Relaxed structures from a DFT study of WC (P-6m2)

They can include metastable forms and reference structures, such as a clean host or a free molecule. Learned potentials proposed many of the starting structures, and made any amorphous part.

A crystal (1 C and 1 W atoms), relaxed in rev-vdW-DF2:
2
Lattice="2.9149 0 0 -1.4575 2.5244 0 0 0 2.8425" pbc="T T T"
W 0 0 0
C 1.457 0.841 1.421
